Relaxed crystal structures

AgCu2VTe4 (P-42m), relaxed in r2SCAN:
{"group": "P-42m", "cell": {"a": 5.934, "c": 6.336}, "sites": [["V", "1a", 0, 0, 0], ["Cu", "2e", 0.5, 0, 0], ["Ag", "1c", 0, 0, 0.5], ["Te", "4n", 0.2544, 0.2544, 0.2283]]}

Ba2Cu2HfTe5 (C2/m), relaxed in r2SCAN:
{"group": "C2/m", "cell": {"a": 14.952, "b": 4.388, "c": 10.298, "beta": 115.21}, "sites": [["Hf", "2a", 0, 0, 0], ["Ba", "4i", 0.1737, 0, 0.7051], ["Cu", "4i", 0.5481, 0, 0.2808], ["Te", "4i", 0.1456, 0, 0.2985], ["Te", "4i", 0.616, 0, 0.9489], ["Te", "2d", 0, 0.5, 0.5]]}

Cu6HfWTe4Se4 (F-43m), relaxed in r2SCAN:
{"group": "F-43m", "cell": {"a": 11.631}, "sites": [["W", "4a", 0, 0, 0], ["Hf", "4b", 0.5, 0.5, 0.5], ["Cu", "24f", 0.2515, 0, 0], ["Te", "16e", 0.1287, 0.1287, 0.1287], ["Se", "16e", 0.6248, 0.6248, 0.6248]]}

CsCu2VTe4 (Pma2), relaxed in r2SCAN:
{"group": "Pma2", "cell": {"a": 16.406, "b": 5.898, "c": 5.898}, "sites": [["V", "2a", 0, 0, 0], ["Cu", "2a", 0, 0, 0.4986], ["Cu", "2b", 0, 0.5, 0.0007], ["Te", "4d", 0.0917, 0.2439, 0.2447], ["Te", "4d", 0.0909, 0.7552, 0.756], ["Cs", "2c", 0.25, 0.7507, 0.2489]]}

Cs2Cu4TiMoTe4Se4 (C2), relaxed in r2SCAN:
{"group": "C2", "cell": {"a": 11.598, "b": 11.602, "c": 8.39, "beta": 110.22}, "sites": [["Mo", "2a", 0, 0, 0], ["Ti", "2a", 0, 0.5004, 0], ["Cu", "2a", 0, 0.2527, 0], ["Cu", "2a", 0, 0.7478, 0], ["Cu", "4c", 0.2504, 0.0011, -0.0077], ["Te", "4c", 0.1753, 0.1278, 0.1865], ["Te", "4c", 0.9241, 0.8745, 0.1949], ["Se", "4c", 0.1625, 0.6208, 0.1789], ["Se", "4c", 0.919, 0.3797, 0.1689], ["Cs", "2b", 0, 0.1559, 0.5], ["Cs", "2b", 0, 0.5953, 0.5]]}

Cs2Cu4ScReTe4Se4 (C2), relaxed in r2SCAN:
{"group": "C2", "cell": {"a": 11.665, "b": 11.698, "c": 8.312, "beta": 110.59}, "sites": [["Re", "2a", 0, 0, 0], ["Sc", "2a", 0, 0.5003, 0], ["Cu", "2a", 0, 0.2518, 0], ["Cu", "2a", 0, 0.7494, 0], ["Cu", "4c", 0.2471, 0.0025, -0.0142], ["Te", "4c", 0.1733, 0.1253, 0.183], ["Te", "4c", 0.9284, 0.8768, 0.196], ["Se", "4c", 0.1714, 0.6299, 0.1861], ["Se", "4c", 0.9071, 0.371, 0.167], ["Cs", "2b", 0, 0.1612, 0.5], ["Cs", "2b", 0, 0.5841, 0.5]]}

Cs3Cu6Ti2ReTe4Se8 (P1), relaxed in r2SCAN:
{"group": "P1", "cell": {"a": 8.161, "b": 12.743, "c": 8.306, "alpha": 108.46, "beta": 104.7, "gamma": 71.4}, "sites": [["Re", "1a", -0.0019, 0.0006, 0.0017], ["Ti", "1a", 0.3296, 0.3343, -0.0054], ["Ti", "1a", 0.6733, 0.6642, 0.0117], ["Cu", "1a", 0.1611, 0.1672, -0.015], ["Cu", "1a", 0.8313, 0.8337, 0.0124], ["Cu", "1a", 0.5039, 0.4995, 0.0086], ["Cu", "1a", 0.6593, 0.1673, -0.0044], ["Cu", "1a", 0.3402, 0.8345, 0.0103], ["Cu", "1a", 0.0015, 0.4971, 0.0008], ["Te", "1a", 0.9427, 0.2068, 0.1799], ["Te", "1a", 0.1171, 0.8672, 0.1987], ["Te", "1a", 0.2124, 0.9624, 0.8031], ["Te", "1a", 0.7153, 0.9635, 0.8095], ["Se", "1a", 0.2803, 0.5252, 0.1759], ["Se", "1a", 0.4365, 0.1994, 0.1701], ["Se", "1a", 0.5434, 0.3056, 0.8225], ["Se", "1a", 0.0591, 0.3036, 0.8104], ["Se", "1a", 0.6195, 0.8593, 0.1948], ["Se", "1a", 0.7866, 0.5253, 0.1773], ["Se", "1a", 0.8804, 0.6386, 0.8336], ["Se", "1a", 0.3991, 0.639, 0.8344], ["Cs", "1a", 0.7854, 0.1113, 0.5], ["Cs", "1a", 0.176, 0.4389, 0.5173], ["Cs", "1a", 0.5285, 0.7061, 0.4908]]}

Cs3Cu6Ti2ReTe4Se8 (P1), relaxed in r2SCANh:
{"group": "P1", "cell": {"a": 8.179, "b": 12.75, "c": 8.306, "alpha": 108.59, "beta": 104.84, "gamma": 71.33}, "sites": [["Re", "1a", -0.002, 0.0007, 0.0013], ["Ti", "1a", 0.3297, 0.3342, -0.0058], ["Ti", "1a", 0.6735, 0.6644, 0.0121], ["Cu", "1a", 0.1607, 0.1671, -0.0153], ["Cu", "1a", 0.8311, 0.8345, 0.0129], ["Cu", "1a", 0.5043, 0.4995, 0.0089], ["Cu", "1a", 0.6601, 0.1669, -0.0045], ["Cu", "1a", 0.34, 0.8354, 0.0114], ["Cu", "1a", 0.0014, 0.497, 0.0005], ["Te", "1a", 0.9433, 0.2061, 0.179], ["Te", "1a", 0.1163, 0.8689, 0.1984], ["Te", "1a", 0.2106, 0.9624, 0.8038], ["Te", "1a", 0.7173, 0.9633, 0.8095], ["Se", "1a", 0.281, 0.5242, 0.1757], ["Se", "1a", 0.4366, 0.1999, 0.1694], ["Se", "1a", 0.5419, 0.305, 0.8222], ["Se", "1a", 0.0609, 0.303, 0.8096], ["Se", "1a", 0.6202, 0.859, 0.1956], ["Se", "1a", 0.7866, 0.5264, 0.1774], ["Se", "1a", 0.8783, 0.6392, 0.8338], ["Se", "1a", 0.4003, 0.6397, 0.8348], ["Cs", "1a", 0.7831, 0.1132, 0.5], ["Cs", "1a", 0.1757, 0.4403, 0.5182], ["Cs", "1a", 0.5282, 0.705, 0.4899]]}

Cs6Cu12ScTi2Mo2ReTe8Se12S4 (C2), relaxed in r2SCAN:
{"group": "C2", "cell": {"a": 11.458, "b": 34.41, "c": 8.272, "beta": 110.51}, "sites": [["Re", "2a", 0, -0.0002, 0], ["Ti", "2a", 0, 0.1646, 0], ["Mo", "2a", 0, 0.3338, 0], ["Sc", "2a", 0, 0.5002, 0], ["Mo", "2a", 0, 0.666, 0], ["Ti", "2a", 0, 0.8355, 0], ["Cu", "2a", 0, 0.0806, 0], ["Cu", "2a", 0, 0.2487, 0], ["Cu", "2a", 0, 0.4192, 0], ["Cu", "2a", 0, 0.5813, 0], ["Cu", "2a", 0, 0.7519, 0], ["Cu", "2a", 0, 0.9191, 0], ["Cu", "4c", 0.2485, 0.0006, -0.0061], ["Cu", "4c", 0.25, 0.3353, -0.0085], ["Cu", "4c", 0.2491, 0.6653, -0.0112], ["Te", "4c", 0.1759, 0.3772, 0.1911], ["Te", "4c", 0.9245, 0.2917, 0.199], ["Te", "4c", 0.1782, 0.7094, 0.1866], ["Te", "4c", 0.9294, 0.6236, 0.2029], ["Se", "4c", 0.1636, 0.0387, 0.1716], ["Se", "4c", 0.9249, 0.9613, 0.1742], ["Se", "4c", 0.1632, 0.2055, 0.1831], ["Se", "4c", 0.918, 0.1235, 0.1695], ["Se", "4c", 0.1642, 0.8764, 0.1822], ["Se", "4c", 0.9206, 0.7948, 0.1729], ["S", "4c", 0.1705, 0.5418, 0.1682], ["S", "4c", 0.9082, 0.4586, 0.1598], ["Cs", "2b", 0, 0.0482, 0.5], ["Cs", "2b", 0, 0.1968, 0.5], ["Cs", "2b", 0, 0.391, 0.5], ["Cs", "2b", 0, 0.5269, 0.5], ["Cs", "2b", 0, 0.7189, 0.5], ["Cs", "2b", 0, 0.8696, 0.5]]}

Cs6Cu12ScTi2Mo2ReTe8Se12S4 (Pm), relaxed in r2SCAN:
{"group": "Pm", "cell": {"a": 17.254, "b": 7.93, "c": 10.539, "beta": 105.62}, "sites": [["Re", "1a", 0.9713, 0, 0.8239], ["Ti", "1a", 0.2968, 0, 0.7951], ["Ti", "1a", 0.631, 0, 0.7868], ["Sc", "1b", 0.0362, 0.5, 0.2342], ["Mo", "1b", 0.3639, 0.5, 0.2015], ["Mo", "1b", 0.702, 0.5, 0.1999], ["Cu", "1a", 0.1327, 0, 0.8199], ["Cu", "1a", 0.464, 0, 0.7936], ["Cu", "1a", 0.8061, 0, 0.8145], ["Cu", "1b", 0.1928, 0.5, 0.1989], ["Cu", "1b", 0.5344, 0.5, 0.2084], ["Cu", "1b", 0.8717, 0.5, 0.2121], ["Cu", "2c", 0.0051, 0.252, 0.0245], ["Cu", "2c", 0.3367, 0.2515, -0.0067], ["Cu", "2c", 0.67, 0.2462, -0.0066], ["Se", "1a", 0.8666, 0, 0.6339], ["Se", "1a", 0.9197, 0, 1.0105], ["Se", "2c", 0.0502, 0.2399, 0.83], ["Se", "1a", 0.1757, 0, 0.6193], ["Se", "1a", 0.5162, 0, 0.6019], ["Se", "1a", 0.255, 0, 0.9996], ["Se", "1a", 0.584, 0, 0.9855], ["Se", "2c", 0.3776, 0.2451, 0.7913], ["Se", "2c", 0.7162, 0.244, 0.7936], ["S", "1b", 0.9709, 0.5, 0.4104], ["S", "1b", 0.9276, 0.5, 0.0274], ["S", "2c", 0.1158, 0.2575, 0.2065], ["Te", "1b", 0.3124, 0.5, 0.4046], ["Te", "1b", 0.6563, 0.5, 0.4113], ["Te", "1b", 0.2431, 0.5, -0.0062], ["Te", "1b", 0.5786, 0.5, -0.004], ["Te", "2c", 0.4499, 0.2352, 0.206], ["Te", "2c", 0.787, 0.2359, 0.201], ["Cs", "1a", 0.9976, 0, 0.373], ["Cs", "1a", 0.2854, 0, 0.3655], ["Cs", "1a", 0.6524, 0, 0.3978], ["Cs", "1b", 0.8648, 0.5, 0.6701], ["Cs", "1b", 0.1737, 0.5, 0.6203], ["Cs", "1b", 0.5196, 0.5, 0.6359]]}
